Relaxed structures from a DFT study of a free-standing (101) film of 5 cation layers cut from tetragonal (P42/nmc) HfO2; indexed on a 3.6 × 3.6 × 5.2 Å cell, with 1 HCl taken up on each face per 45 Å² cell

They can include metastable forms, forms that only their symmetry keeps from distorting, and reference structures, such as a clean host or a free molecule. Many lattices were held, and may come from another functional. Learned potentials proposed many of the starting structures, and made any amorphous part.

A film (2 Cl, 2 H, 20 Hf and 40 O atoms), relaxed in r2SCAN+rVV10:
64
Lattice="7.1306 0 0 3.5653 6.2695 0 0 0 30.9" pbc="T T F"
Cl 1.94 1.433 7.004
H 3.701 0.211 7.61
O 7.648 6.258 8.472
O 7.049 0.194 8.929
O 5.334 3.602 8.972
O 8.967 3.667 9.036
Hf 1.68 1.473 9.418
Hf 3.598 4.542 9.551
Hf 5.385 1.353 9.712
Hf 7.154 4.502 9.687
O 3.513 2.074 10.203
O 7.164 2.362 10.204
O 5.577 5.871 10.349
O 8.745 5.768 10.576
O 3.664 4.388 11.552
O 7.056 4.355 11.732
O 5.385 1.669 11.866
O 1.751 1.593 12.009
Hf 5.37 5.657 12.445
Hf 3.555 2.491 12.474
Hf 7.145 2.483 12.56
Hf 8.9 5.632 12.583
O 7.116 0.189 13.112
O 3.584 0.255 13.114
O 5.286 3.765 13.401
O 8.967 3.753 13.362
O 3.547 2.333 14.565
O 7.144 2.336 14.59
O 5.354 5.88 14.849
O 8.907 5.877 14.877
Hf 3.549 0.483 15.448
Hf 5.333 3.62 15.433
Hf 7.145 0.446 15.467
Hf 8.93 3.582 15.452
O 7.137 4.457 16.023
O 3.559 4.455 16.052
O 1.8 1.732 16.336
O 5.334 1.729 16.31
O 3.511 0.313 17.538
O 7.19 0.3 17.499
O 8.894 3.811 17.787
O 5.363 3.877 17.788
Hf 5.334 1.583 18.34
Hf 7.144 4.703 18.317
Hf 1.793 1.574 18.426
Hf 3.544 4.677 18.456
O 3.597 2.472 18.892
O 7.094 2.397 19.034
O 8.987 5.98 19.169
O 5.248 5.947 19.348
O 7.297 4.567 20.325
O 3.337 4.464 20.551
O 5.315 1.704 20.697
O 1.835 1.993 20.697
Hf 7.094 2.713 21.189
Hf 8.89 5.833 21.213
Hf 5.314 5.793 21.349
Hf 3.668 2.592 21.482
O 3.511 0.399 21.862
O 7.145 0.463 21.929
O 5.429 3.871 21.972
O 8.396 4.078 22.428
H 8.778 3.856 23.291
Cl 3.407 2.629 23.896

A film (2 Cl, 2 H, 20 Hf and 40 O atoms), relaxed in r2SCAN+rVV10:
64
Lattice="7.1306 0 0 3.5653 6.2695 0 0 0 31.1" pbc="T T F"
Cl 5.508 1.437 6.997
H 0.128 0.222 7.603
O 4.087 6.261 8.458
O 3.482 0.2 8.919
O 8.895 3.61 8.957
O 5.398 3.672 9.026
Hf 5.239 1.481 9.412
Hf 7.16 4.546 9.537
Hf 1.815 1.356 9.699
Hf 3.585 4.509 9.674
O 7.076 2.081 10.188
O 3.591 2.37 10.191
O 9.141 5.878 10.336
O 5.177 5.774 10.565
O 7.229 4.395 11.539
O 3.488 4.362 11.719
O 1.814 1.674 11.855
O 5.312 1.6 11.989
Hf 8.929 5.664 12.429
Hf 3.575 2.489 12.547
Hf 7.116 2.499 12.461
Hf 5.329 5.639 12.571
O 3.545 0.197 13.099
O 7.143 0.258 13.105
O 5.4 3.76 13.347
O 8.852 3.772 13.385
O 7.115 2.338 14.547
O 3.583 2.345 14.577
O 8.909 5.885 14.833
O 5.336 5.88 14.869
Hf 7.103 0.488 15.432
Hf 5.347 3.597 15.44
Hf 8.888 3.632 15.412
Hf 3.574 0.452 15.458
O 3.553 4.471 16.012
O 7.115 4.453 16.043
O 1.778 1.734 16.284
O 5.372 1.746 16.318
O 3.673 0.292 17.482
O 7.08 0.321 17.525
O 5.297 3.83 17.768
O 8.924 3.878 17.789
Hf 1.714 1.622 18.302
Hf 3.563 4.718 18.332
Hf 5.332 1.578 18.402
Hf 7.084 4.672 18.45
O 7.117 2.508 18.814
O 3.5 2.38 19.022
O 5.435 6.016 19.125
O 8.865 5.935 19.34
O 3.869 4.514 20.338
O 1.679 1.732 20.646
O 6.893 4.503 20.565
O 5.378 1.993 20.712
Hf 3.467 2.663 21.149
Hf 5.304 5.911 21.153
Hf 8.826 5.841 21.332
Hf 7.205 2.61 21.588
O 7.045 0.371 21.821
O 3.535 0.535 21.907
O 9.016 3.919 21.931
Cl 4.99 4.018 22.98
O 7.445 2.323 23.504
H 7.727 3.019 24.103
